Relaxed structures from a DFT study of an O vacancy near the interface of HfO2/SiO2 on Si0.75Ge0.25(001) strained to Si

They can include metastable forms and reference structures, such as a clean host or a free molecule. Learned potentials proposed many of the starting structures, and made any amorphous part.

A reaction's end (Ge22H6Hf33O129Si100), relaxed in r2SCAN:
290
Lattice="10.8885 0 0 0 10.8885 0 1.0626 -0.3853 38.1647" pbc="T T T"
O 2.817 2.784 0.079
O 8.28 8.158 0.122
Si 4.026 3.876 0.225
Si 9.453 9.285 0.198
Si 1.57 1.765 0.327
Si 1.97 7.07 0.294
Si 4.033 9.408 0.273
Si 7.18 6.997 0.395
Si 7.477 1.818 0.486
Si 9.111 3.592 0.479
Ge 2.794 0.073 1.541
Si 0.212 8.15 1.498
Si 8.486 0.067 1.63
Si 5.647 2.786 1.608
Si 3.043 5.521 1.637
Ge 5.555 8.198 1.614
Ge 8.271 5.407 1.731
Ge 10.924 2.775 1.752
Si 4.258 1.392 2.936
Ge 1.521 4.23 2.989
Si 9.772 6.809 2.96
Si 1.482 9.539 2.967
Ge 6.982 9.632 2.958
Si 6.88 4.111 3.13
Si 4.303 6.829 3.101
Si 9.732 1.319 3.162
Ge 8.361 8.179 4.34
Si 5.575 0.056 4.366
Si 8.309 2.732 4.419
Ge 2.889 2.753 4.35
Si 0.164 5.524 4.428
Si 2.875 8.216 4.362
Si 0.214 -0.02 4.457
Si 5.611 5.494 4.505
Si 6.935 1.387 5.742
Si 1.527 6.871 5.747
Si 1.538 1.388 5.796
Si 4.213 4.127 5.771
Si 9.692 4.117 5.772
Si 6.997 6.853 5.816
Si 4.243 9.567 5.762
Si 9.692 9.552 5.759
Ge 8.299 0.02 7.135
Ge 5.568 2.74 7.125
Ge 11.029 8.186 7.141
Si 2.915 0.06 7.152
Si 11.046 2.751 7.156
Ge 2.859 5.493 7.156
Si 8.365 5.495 7.16
Si 5.609 8.212 7.163
Si 9.678 1.389 8.519
Si 1.492 4.121 8.548
Ge 6.945 4.144 8.525
Si 4.266 6.833 8.54
Ge 1.526 9.584 8.537
Si 4.239 1.397 8.558
Si 9.677 6.851 8.559
Si 6.945 9.559 8.569
Si 5.596 0.049 9.926
Si 10.983 0.019 9.896
Ge 8.286 2.716 9.938
Si 2.907 2.802 9.893
Si 5.581 5.486 9.941
Si 11.046 5.515 9.904
Si 8.314 8.204 9.932
Ge 2.913 8.183 9.956
Si 1.515 1.393 11.117
Si 9.63 4.198 11.197
Si 1.511 6.823 11.338
Si 6.935 6.853 11.28
Si 4.297 9.573 11.308
Si 9.646 9.563 11.342
Si 6.895 1.367 11.379
Si 4.255 4.131 11.357
Ge 11.036 2.792 12.398
Ge 2.833 0.054 12.559
Si 8.248 0.002 12.739
Si 2.937 5.549 12.719
Ge 8.261 5.475 12.682
Si 11.038 8.195 12.693
Si 5.564 2.739 12.79
Ge 5.66 8.224 12.752
Si 9.669 1.5 13.796
Ge 1.524 4.064 13.883
Si 1.509 9.585 14.015
Si 4.175 1.301 14.081
Si 9.684 6.837 14.054
Si 6.907 4.123 14.179
Si 4.214 6.941 14.185
Ge 7.024 9.548 14.373
Si 11.108 0.301 15.119
Si 2.484 2.411 15.24
Si 10.876 5.214 15.208
Si 8.667 2.99 15.277
Si 3.247 8.758 15.416
Si 5.018 10.429 15.406
Si 5.807 5.791 15.482
Si 8.255 7.825 15.649
O 1.321 1.367 15.758
O 9.77 4.115 15.782
O 7.03 6.785 15.95
H 10.207 10.623 16.152
H 0.769 5.82 16.308
O 8.226 2.145 16.614
O 3.01 3.172 16.573
H 5.247 -0.008 16.81
O 5.088 5.375 16.889
O 2.691 8.488 16.971
O 9.01 8.036 17.109
H 0.934 10.276 17.156
Si 1.581 9.23 17.92
O 6.521 3.509 17.976
Si 7.901 2.667 18.117
Si 2.612 3.225 18.135
O 10.112 5.856 18.162
O 1.103 3.855 18.282
Si 5.331 4.567 18.263
Si 9.886 7.449 18.361
O 11.334 8.179 18.421
O 9.26 3.419 18.632
O 2.715 1.724 18.721
O 3.869 4.052 18.779
Si 10.544 4.424 18.814
O 7.486 1.468 19.099
O 2.285 9.999 19.171
O 5.953 5.475 19.453
Si 2.217 0.622 19.786
O 9.081 7.701 19.777
O 0.674 1.068 20.077
O 6.703 10.053 20.14
Si 7.569 0.53 20.404
O 10.748 4.684 20.386
O 9.166 0.234 20.585
Si 6.407 5.138 20.972
O 3.089 0.623 21.132
Si 10.448 0.962 21.219
O 7.856 4.492 21.255
Si 9.252 7.951 21.374
Hf 6.04 8.779 21.468
O 5.311 4.114 21.628
O 6.407 6.625 21.65
O 10.414 8.92 21.745
O 7.116 1.195 21.799
O 3.303 5.739 21.836
O 10.102 2.371 22.03
Hf 9.747 4.414 21.997
O 4.187 8.22 22.059
O 9.366 6.541 22.229
O 7.902 8.528 22.189
O 1.591 7.67 22.32
O 2.869 3.137 22.39
Si 3.923 4.347 22.388
O 11.058 0.234 22.534
Si 3.057 7.166 22.54
O 5.463 10.246 22.747
Hf 3.195 1.032 23.045
O 11.317 4.786 23.314
Hf 0.73 9.202 23.297
Hf 7.62 6.608 23.473
O 2.619 9.931 23.474
Hf 6.621 0.839 23.696
O 4.96 1.962 23.773
O 1.598 1.796 23.923
O 3.873 4.597 24.041
O 6.502 4.994 23.988
Hf 10.461 1.513 24.129
O 8.89 4.841 24.109
O 8.439 1.979 24.15
O 3.386 7.191 24.216
O 5.924 7.598 24.193
Hf 4.485 9.168 24.282
Hf 1.872 3.814 24.353
O 11.489 7.804 24.829
Hf 10.456 6.008 24.898
O 8.754 7.424 24.941
O 10.655 10.58 24.913
O 6.244 10.141 25.065
O 3.744 0.346 25.219
Hf 7.537 3.593 25.178
Hf 5.079 5.918 25.154
O 11.018 3.062 25.435
O 1.409 5.466 25.637
O 6.63 1.656 25.722
Hf 4.589 2.197 25.917
O 2.752 2.986 26.071
O 5.627 4.005 26.1
Hf 2.188 7.302 26.175
O 3.747 8.764 26.187
O 6.725 6.263 26.496
O 3.791 6.012 26.675
O 8.625 9.744 26.687
O 9.81 5.974 26.77
Hf 6.845 -0.261 26.928
Hf 8.324 7.567 26.941
O 1.477 0.755 27.013
O 1.31 9.101 27.031
Hf 10.543 10.396 26.96
O 8.026 3.744 27.073
Hf 3.044 10.458 27.063
O 9.943 1.43 27.202
Hf 0.959 2.693 27.323
O 4.725 0.86 27.52
O 6.511 8.8 27.724
Hf 6.534 4.896 28.057
O 1.972 6.886 28.235
O 10.004 7.929 28.175
O 7.291 1.112 28.367
O 10.414 3.896 28.368
Hf 8.899 2.478 28.544
O 2.262 3.771 28.482
O 4.928 3.635 28.599
Hf 3.4 5.449 28.654
O 8.048 6.157 28.711
Hf 9.978 5.837 28.912
O 5.247 6.362 29.017
O 2.795 9.706 29.024
O 10.639 10.313 29.043
Hf 0.86 8.493 29.141
Hf 5.62 1.856 29.375
O 0.939 1.847 29.508
Hf 5.777 8.308 29.549
O 7.316 3.451 29.567
O 5.429 10.47 29.834
O 3.744 1.491 30.055
O 11.088 6.922 30.275
O 9.297 1.868 30.441
Hf 2.369 2.95 30.363
O 2.923 5.093 30.54
O 7.394 8.187 30.524
Hf 10.914 0.473 30.75
Hf 3.621 10.347 30.682
O 9.547 4.657 30.89
O 4.41 8.451 31.047
O 0.94 9.345 31.05
O 5.859 2.494 31.402
Hf 7.942 3.23 31.557
O 1.96 0.844 31.76
O 1.06 3.675 31.808
Si 10.582 4.492 32.11
Si 7.718 8.386 32.094
O 3.504 3.361 32.233
O 7.076 4.915 32.222
Hf 11.171 7.855 32.301
O 9.888 0.073 32.438
O 2.396 7.198 32.418
O 9.178 7.822 32.36
O 7.469 9.933 32.468
Hf 2.519 5.17 32.615
Si 4.838 2.589 32.675
O 7.811 1.687 32.783
O 11.239 5.799 32.782
O 6.501 7.574 32.906
O 3.222 9.824 32.861
O 4.271 1.104 33.048
Si 8.413 0.227 33.078
Si 2.758 0.463 33.15
O 4.723 5.927 33.09
Hf 4.057 7.936 33.118
O 9.75 3.575 33.203
Si 6.372 5.921 33.237
O 5.439 3.317 34.005
O 11.194 8.716 34.088
O 1.922 0.769 34.46
O 2.436 5.175 34.577
O 8.257 0.05 34.702
O 7.178 5.822 34.651
Si 9.967 3.424 34.867
O 3.414 7.587 34.973
O 11.495 2.875 35.2
O 8.772 2.497 35.403
O 9.63 4.904 35.406
O 9.251 7.459 35.388
O 3.476 2.535 35.476
Si 5.102 2.791 35.53
Si 10.749 8.129 35.516
Si 1.944 1.954 35.577
Si 8.48 6.05 35.607
Si 2.43 6.429 35.596
Si 7.791 1.229 35.704
O 6.178 1.555 35.657
O 11.812 6.964 35.873
O 5.431 3.784 36.782
O 10.801 9.203 36.765
O 1.838 1.267 37.04
O 2.828 5.855 37.069
O 7.861 5.976 37.106
O 8.105 0.769 37.21
H 5.741 9.6 37.229
H 10.669 3.64 37.324
O 3.977 7.927 37.966

A reaction's end (Ge22H4Hf33O129Si100), relaxed in r2SCAN:
288
Lattice="10.8885 0 0 0 10.8885 0 1.0626 -0.3853 38.1647" pbc="T T T"
O 2.847 2.739 0.085
O 8.316 8.11 0.138
Si 4.05 3.84 0.233
Si 9.478 9.249 0.213
Si 1.595 1.726 0.331
Si 2 7.035 0.299
Si 4.074 9.365 0.294
Si 7.207 6.958 0.411
Si 7.503 1.78 0.493
Si 9.144 3.547 0.497
Ge 2.826 0.032 1.55
Si 0.246 8.113 1.509
Si 8.513 0.027 1.644
Si 5.677 2.748 1.617
Si 3.068 5.48 1.646
Ge 5.59 8.153 1.643
Ge 8.302 5.364 1.743
Ge 0.068 2.725 1.774
Si 4.295 1.347 2.947
Ge 1.56 4.18 3.006
Si 9.81 6.761 2.971
Si 1.522 9.494 2.981
Ge 7.022 9.585 2.981
Si 6.917 4.062 3.145
Si 4.336 6.776 3.12
Si 9.768 1.263 3.186
Si 5.613 0.011 4.383
Ge 2.933 2.705 4.369
Si 8.347 2.682 4.438
Si 0.203 5.475 4.443
Ge 8.404 8.129 4.359
Si 2.912 8.169 4.38
Si 5.65 5.44 4.526
Si 0.258 10.81 4.484
Si 1.592 1.333 5.817
Si 6.976 1.334 5.765
Si 4.259 4.071 5.799
Si 9.737 4.062 5.79
Si 1.567 6.82 5.765
Si 7.044 6.797 5.834
Si 4.288 9.515 5.779
Si 9.741 9.483 5.791
Si 2.97 0.005 7.18
Ge 8.354 -0.032 7.151
Si 0.21 2.697 7.172
Ge 5.611 2.68 7.159
Ge 2.904 5.447 7.174
Si 8.411 5.437 7.183
Ge 11.068 8.105 7.186
Si 5.658 8.159 7.177
Si 9.737 1.333 8.539
Si 4.298 1.331 8.606
Si 1.545 4.068 8.564
Ge 7.003 4.08 8.551
Si 4.317 6.784 8.557
Si 9.727 6.751 8.621
Ge 1.569 9.526 8.552
Si 7.008 9.497 8.578
Si 11.039 -0.037 9.921
Si 2.946 2.752 9.916
Si 5.694 -0.013 9.961
Ge 8.359 2.66 9.965
Si 5.632 5.426 9.951
Si 11.094 5.393 9.981
Ge 2.958 8.134 9.969
Si 8.365 8.145 9.956
Si 1.546 1.358 11.151
Si 9.702 4.048 11.326
Si 1.563 6.76 11.347
Si 6.986 6.785 11.291
Si 4.352 9.53 11.306
Si 7.016 1.301 11.424
Si 4.314 4.066 11.367
Si 9.703 9.505 11.366
Ge 2.94 0.078 12.541
Ge 11.044 2.57 12.604
Ge 8.332 5.432 12.705
Si 2.97 5.468 12.715
Ge 5.668 8.143 12.735
Si 11.105 8.148 12.697
Si 8.366 -0.062 12.831
Si 5.66 2.684 12.779
Ge 1.563 3.998 13.909
Si 1.633 9.568 13.916
Si 4.281 1.297 14.108
Si 9.747 6.812 14.08
Si 9.82 1.198 14.184
Si 7.003 4.037 14.17
Si 4.241 6.849 14.173
Ge 7.019 9.477 14.317
Si 10.927 5.176 15.23
Si 2.634 2.446 15.295
Si 8.738 2.912 15.349
Si 3.284 8.717 15.331
Si 5.846 5.706 15.43
Si 5.064 10.368 15.396
Si 0.595 0.03 15.539
Si 8.226 7.809 15.589
O 9.824 4.073 15.811
O 1.611 1.301 15.872
O 7.074 6.693 15.859
H 0.815 5.801 16.321
O 3.058 3.314 16.603
O 8.173 2.197 16.706
H 5.312 -0.111 16.808
O 2.482 8.656 16.8
O 5.104 5.423 16.855
O 8.814 8.123 17.094
Si 1.257 9.523 17.491
Si 2.578 3.458 18.141
O 6.437 3.567 18.052
Si 7.846 2.778 18.18
O 1.049 4.045 18.225
O 10.087 6.029 18.151
O 11.117 8.486 18.213
Si 5.3 4.697 18.273
Si 9.761 7.609 18.315
O 9.191 3.594 18.633
O 1.929 10.404 18.687
O 2.682 2.016 18.83
O 3.801 4.321 18.796
Si 10.492 4.585 18.797
O 7.475 1.575 19.168
O 5.961 5.618 19.433
Si 2.032 0.811 19.658
O 9.015 7.824 19.768
O 11.409 1.299 20.026
O 6.638 10.124 20.137
Si 7.517 0.586 20.428
O 10.713 4.798 20.374
O 9.104 0.262 20.627
O 2.87 0.55 21.014
Si 6.381 5.219 20.951
Si 10.372 1.052 21.215
O 7.82 4.555 21.229
Si 9.184 8.031 21.373
Hf 5.981 8.832 21.459
O 5.272 4.186 21.569
O 6.373 6.69 21.659
O 7.055 1.249 21.818
O 3.233 5.774 21.812
O 10.357 8.98 21.758
Hf 9.707 4.492 21.979
O 4.137 8.246 22.035
O 10.018 2.442 22.052
O 9.299 6.61 22.211
O 7.84 8.607 22.198
O 2.849 3.149 22.297
Si 3.877 4.38 22.329
O 1.538 7.716 22.308
O 11.044 0.307 22.49
Si 3.002 7.201 22.523
O 5.372 10.299 22.731
Hf 3.133 1.042 22.918
O 11.286 4.832 23.296
Hf 0.686 9.253 23.288
O 2.578 9.972 23.447
Hf 7.57 6.658 23.48
Hf 6.564 0.864 23.698
O 4.881 1.965 23.738
O 1.59 1.83 23.884
O 3.831 4.611 23.989
O 6.463 5.024 23.965
Hf 10.428 1.558 24.111
O 8.852 4.885 24.093
O 8.402 1.996 24.166
O 3.337 7.219 24.199
O 5.87 7.629 24.196
Hf 1.841 3.843 24.322
Hf 4.428 9.208 24.285
O 11.454 7.841 24.819
Hf 10.422 6.045 24.887
O 8.722 7.465 24.937
O 10.63 10.619 24.887
O 6.215 10.154 25.045
Hf 5.03 5.932 25.131
O 3.711 0.338 25.223
Hf 7.495 3.622 25.162
O 10.993 3.086 25.409
O 1.371 5.49 25.619
O 6.569 1.683 25.698
Hf 4.528 2.203 25.873
O 2.707 3.025 26.049
O 5.578 4.02 26.074
Hf 2.149 7.324 26.166
O 3.709 8.777 26.188
O 6.693 6.277 26.473
O 3.751 6.027 26.659
O 8.598 9.776 26.676
O 9.778 6 26.76
Hf 6.812 -0.242 26.912
Hf 8.291 7.591 26.935
Hf 10.517 10.43 26.943
O 1.453 0.783 27.005
O 1.273 9.126 27.026
O 7.987 3.761 27.056
Hf 3.015 10.478 27.065
O 9.921 1.461 27.186
Hf 0.931 2.723 27.307
O 4.686 0.895 27.51
O 6.49 8.82 27.712
Hf 6.501 4.919 28.04
O 1.936 6.906 28.225
O 9.963 7.944 28.177
O 7.261 1.136 28.341
O 10.382 3.919 28.354
Hf 8.869 2.5 28.531
O 2.234 3.791 28.472
O 4.898 3.669 28.6
Hf 3.37 5.473 28.644
O 8.012 6.174 28.7
Hf 9.945 5.858 28.906
O 5.215 6.39 28.998
O 2.762 9.721 29.028
O 10.612 10.336 29.025
Hf 0.823 8.513 29.134
Hf 5.591 1.883 29.354
O 0.914 1.87 29.503
Hf 5.76 8.326 29.544
O 7.29 3.471 29.555
O 5.406 10.483 29.812
O 3.723 1.507 30.048
O 11.059 6.935 30.269
O 9.267 1.879 30.425
Hf 2.349 2.967 30.352
O 2.9 5.11 30.532
O 7.374 8.194 30.524
Hf 10.891 0.489 30.738
Hf 3.606 10.362 30.677
O 9.528 4.662 30.893
O 4.401 8.468 31.046
O 0.901 9.359 31.043
O 5.843 2.502 31.391
Hf 7.919 3.239 31.548
O 1.939 0.852 31.753
O 1.047 3.685 31.805
Si 10.567 4.498 32.111
Si 7.7 8.399 32.094
O 3.494 3.376 32.224
O 7.064 4.924 32.227
Hf 11.153 7.865 32.3
O 9.872 0.091 32.429
O 2.383 7.208 32.414
O 9.161 7.838 32.361
O 7.452 9.948 32.459
Hf 2.504 5.179 32.61
Si 4.824 2.595 32.668
O 7.796 1.701 32.783
O 11.224 5.809 32.777
O 6.491 7.585 32.913
O 3.201 9.831 32.854
O 4.252 1.11 33.032
Si 8.398 0.241 33.072
Si 2.738 0.469 33.142
O 4.714 5.937 33.092
Hf 4.043 7.945 33.118
O 9.749 3.577 33.21
Si 6.364 5.932 33.243
O 5.43 3.309 34.005
O 11.185 8.709 34.095
O 1.914 0.771 34.46
O 2.43 5.175 34.572
O 8.254 0.05 34.695
O 7.173 5.827 34.658
Si 9.969 3.419 34.873
O 3.405 7.589 34.974
O 11.497 2.872 35.213
O 8.778 2.489 35.412
O 9.627 4.897 35.417
O 9.247 7.452 35.401
O 3.478 2.528 35.483
Si 5.105 2.781 35.532
Si 10.747 8.118 35.525
Si 1.945 1.948 35.586
Si 8.477 6.043 35.616
Si 2.429 6.423 35.598
Si 7.796 1.221 35.71
O 6.184 1.547 35.66
O 11.81 6.952 35.878
O 5.44 3.767 36.79
O 10.809 9.185 36.781
O 1.851 1.251 37.046
O 2.837 5.842 37.065
O 7.864 5.958 37.118
O 8.119 0.749 37.212
H 10.705 3.598 37.344
H 5.794 9.552 37.254
O 4.024 7.882 37.979

A reaction's end (Ge22H6Hf33O129Si100), relaxed in HSE06:
290
Lattice="10.8885 0 0 0 10.8885 0 1.0626 -0.3853 38.1647" pbc="T T T"
O 2.843 2.735 0.109
Si 4.043 3.833 0.246
O 8.312 8.112 0.162
Si 9.475 9.245 0.225
Si 1.593 1.721 0.343
Si 1.995 7.041 0.304
Si 4.065 9.368 0.304
Si 7.201 6.962 0.42
Si 7.492 1.776 0.51
Si 9.128 3.538 0.516
Si 0.241 8.11 1.518
Ge 2.819 0.031 1.566
Si 5.669 2.745 1.632
Si 3.06 5.481 1.647
Si 8.506 0.023 1.652
Ge 5.579 8.153 1.651
Ge 0.058 2.72 1.781
Ge 8.292 5.362 1.754
Si 4.289 1.346 2.958
Ge 1.55 4.183 3.006
Si 9.805 6.759 2.974
Si 1.511 9.492 2.99
Ge 7.013 9.585 2.986
Si 4.326 6.772 3.126
Si 9.758 1.258 3.192
Si 6.906 4.061 3.154
Si 5.604 0.009 4.387
Ge 2.922 2.706 4.369
Si 8.338 2.681 4.438
Si 0.192 5.474 4.445
Ge 8.395 8.126 4.358
Si 2.904 8.167 4.381
Si 5.639 5.438 4.53
Si 0.249 10.807 4.489
Si 1.583 1.333 5.816
Si 6.967 1.334 5.762
Si 4.247 4.071 5.799
Si 9.727 4.061 5.789
Si 1.556 6.82 5.761
Si 7.034 6.796 5.834
Si 4.278 9.514 5.779
Si 9.73 9.482 5.789
Ge 8.342 -0.034 7.147
Si 2.962 0.007 7.176
Si 0.2 2.696 7.166
Ge 5.601 2.679 7.154
Ge 2.891 5.448 7.169
Si 8.402 5.436 7.178
Ge 11.057 8.106 7.181
Si 5.649 8.159 7.172
Si 9.73 1.331 8.529
Ge 6.993 4.079 8.545
Si 4.306 6.786 8.547
Ge 1.558 9.53 8.545
Si 4.29 1.329 8.603
Si 1.531 4.067 8.555
Si 9.713 6.754 8.614
Si 6.995 9.495 8.573
Si 11.026 -0.036 9.913
Si 2.936 2.754 9.902
Si 5.618 5.427 9.935
Si 8.352 8.147 9.949
Si 5.685 -0.017 9.956
Ge 8.352 2.654 9.954
Si 11.08 5.394 9.964
Ge 2.948 8.139 9.958
Si 1.536 1.363 11.132
Si 4.304 4.067 11.349
Si 9.691 4.053 11.307
Si 1.549 6.76 11.325
Si 6.967 6.786 11.273
Si 4.339 9.532 11.3
Si 7.018 1.29 11.415
Si 9.692 9.506 11.359
Ge 2.924 0.084 12.529
Ge 11.041 2.586 12.58
Si 5.654 2.676 12.746
Ge 8.305 5.423 12.68
Si 2.962 5.478 12.688
Ge 5.652 8.139 12.724
Si 11.09 8.139 12.678
Si 8.37 -0.061 12.838
Ge 1.56 4.016 13.885
Si 1.609 9.575 13.897
Si 4.281 1.303 14.083
Si 6.977 4.027 14.143
Si 9.712 6.8 14.051
Si 9.835 1.23 14.166
Si 4.215 6.853 14.16
Ge 7.003 9.462 14.306
H 10.11 9.174 15.124
Si 10.907 5.182 15.199
Si 2.659 2.482 15.269
Si 8.723 2.923 15.323
Si 3.261 8.729 15.31
Si 5.803 5.677 15.408
Si 5.049 10.368 15.369
Si 0.618 0.085 15.527
Si 8.183 7.768 15.586
H 9.709 9.665 15.55
O 1.65 1.332 15.837
O 9.801 4.087 15.773
O 7.036 6.653 15.816
H 0.776 5.81 16.3
O 3.065 3.344 16.584
O 8.171 2.21 16.686
H 5.296 -0.116 16.783
O 5.095 5.396 16.847
O 2.468 8.678 16.781
O 8.723 8.038 17.119
Si 1.249 9.563 17.457
Si 2.583 3.461 18.121
O 6.45 3.566 18.058
O 11.058 8.542 18.121
Si 7.864 2.786 18.164
O 1.064 4.061 18.218
O 10.131 6.048 18.171
Si 5.306 4.686 18.27
Si 9.747 7.614 18.305
O 9.203 3.614 18.599
O 1.91 10.399 18.689
O 2.663 2.008 18.785
O 3.812 4.298 18.795
Si 10.509 4.592 18.794
O 7.515 1.58 19.154
O 5.957 5.613 19.429
Si 2.025 0.818 19.64
O 9.043 7.843 19.773
O 11.406 1.305 20.023
O 6.647 10.14 20.127
Si 7.526 0.599 20.421
O 10.71 4.774 20.373
O 9.108 0.271 20.643
Si 6.376 5.228 20.948
O 2.874 0.58 20.989
Si 10.378 1.061 21.217
O 7.812 4.568 21.236
Si 9.189 8.035 21.378
Hf 5.985 8.839 21.439
O 5.265 4.206 21.574
O 6.367 6.698 21.651
O 7.05 1.262 21.803
O 3.23 5.797 21.82
O 10.346 8.984 21.8
Hf 9.701 4.499 21.98
O 4.149 8.261 22.034
O 10.022 2.446 22.056
O 9.297 6.611 22.205
O 7.836 8.6 22.184
O 2.848 3.176 22.3
Si 3.873 4.405 22.334
O 1.553 7.748 22.306
O 11.059 0.32 22.487
Si 3.01 7.226 22.526
O 5.406 10.289 22.731
Hf 3.118 1.067 22.893
O 11.27 4.836 23.304
Hf 0.7 9.273 23.297
O 2.598 9.998 23.437
Hf 7.565 6.667 23.475
Hf 6.566 0.876 23.685
O 4.866 1.951 23.727
O 1.589 1.855 23.873
O 3.83 4.63 23.99
O 6.463 5.038 23.976
Hf 10.434 1.577 24.106
O 8.847 4.897 24.092
O 8.402 2.01 24.166
O 3.342 7.243 24.198
O 5.872 7.633 24.207
Hf 1.839 3.862 24.329
Hf 4.438 9.226 24.288
O 11.457 7.858 24.821
O 10.641 -0.244 24.889
Hf 10.417 6.062 24.884
O 8.72 7.464 24.935
O 6.22 10.176 25.048
Hf 5.033 5.94 25.143
O 3.713 0.342 25.245
Hf 7.49 3.635 25.169
O 11.001 3.09 25.413
O 1.368 5.51 25.61
O 6.561 1.704 25.678
Hf 4.523 2.203 25.861
O 2.706 3.036 26.045
O 5.575 4.029 26.08
Hf 2.151 7.338 26.17
O 3.705 8.791 26.188
O 6.693 6.285 26.483
O 3.746 6.043 26.663
O 8.61 9.786 26.676
O 9.779 6.015 26.759
Hf 6.826 -0.23 26.91
Hf 8.296 7.596 26.937
Hf 10.528 10.45 26.945
O 1.459 0.793 27.018
O 1.278 9.14 27.035
O 7.978 3.77 27.065
Hf 3.019 10.486 27.08
O 9.93 1.477 27.2
Hf 0.933 2.73 27.314
O 4.69 0.921 27.512
O 6.507 8.839 27.72
Hf 6.504 4.934 28.05
O 1.936 6.916 28.225
O 9.968 7.944 28.181
O 7.259 1.155 28.334
O 10.381 3.93 28.356
Hf 8.869 2.514 28.538
O 2.238 3.796 28.477
O 4.904 3.696 28.623
Hf 3.372 5.482 28.648
O 8.018 6.186 28.701
Hf 9.95 5.872 28.904
O 5.21 6.412 28.999
O 2.767 9.727 29.043
O 10.618 10.341 29.023
Hf 0.824 8.522 29.137
Hf 5.592 1.897 29.354
O 0.915 1.881 29.518
Hf 5.768 8.345 29.55
O 7.292 3.476 29.566
O 5.405 10.493 29.803
O 3.729 1.519 30.056
O 11.06 6.943 30.27
O 9.26 1.877 30.423
Hf 2.353 2.979 30.358
O 2.893 5.112 30.532
O 7.375 8.215 30.536
Hf 10.888 0.493 30.74
Hf 3.615 10.377 30.685
O 9.538 4.65 30.917
O 0.884 9.363 31.045
O 4.418 8.492 31.06
O 5.851 2.501 31.403
Hf 7.923 3.243 31.557
O 1.942 0.847 31.757
O 1.062 3.691 31.821
Si 10.58 4.495 32.13
Si 7.711 8.41 32.101
O 3.508 3.391 32.219
O 7.071 4.924 32.247
Hf 11.156 7.867 32.305
O 9.877 0.103 32.433
O 2.396 7.217 32.419
O 9.169 7.849 32.36
O 7.464 9.955 32.476
Hf 2.514 5.19 32.613
Si 4.826 2.6 32.671
O 7.812 1.709 32.792
O 11.239 5.813 32.774
O 6.508 7.592 32.92
O 3.209 9.84 32.859
O 4.245 1.119 33.029
Si 8.409 0.25 33.083
Si 2.738 0.474 33.147
O 4.732 5.955 33.102
Hf 4.054 7.954 33.125
O 9.777 3.58 33.239
Si 6.379 5.943 33.254
O 5.422 3.303 34.016
O 11.181 8.705 34.104
O 1.915 0.779 34.462
O 2.443 5.194 34.573
O 8.265 0.057 34.704
O 7.185 5.839 34.667
Si 9.984 3.419 34.898
O 3.42 7.6 34.98
O 11.509 2.872 35.245
O 8.798 2.483 35.428
O 9.626 4.891 35.442
O 9.262 7.444 35.417
O 3.485 2.513 35.499
Si 5.108 2.771 35.541
Si 10.756 8.118 35.535
Si 1.953 1.94 35.602
Si 8.483 6.043 35.631
Si 2.445 6.437 35.6
Si 7.807 1.224 35.72
O 6.197 1.549 35.661
O 11.828 6.964 35.883
O 5.438 3.748 36.806
O 10.809 9.177 36.796
O 1.864 1.234 37.055
O 2.845 5.854 37.068
O 7.863 5.967 37.127
O 8.113 0.758 37.225
H 5.783 9.558 37.266
H 10.68 3.584 37.359
O 4.009 7.894 37.995
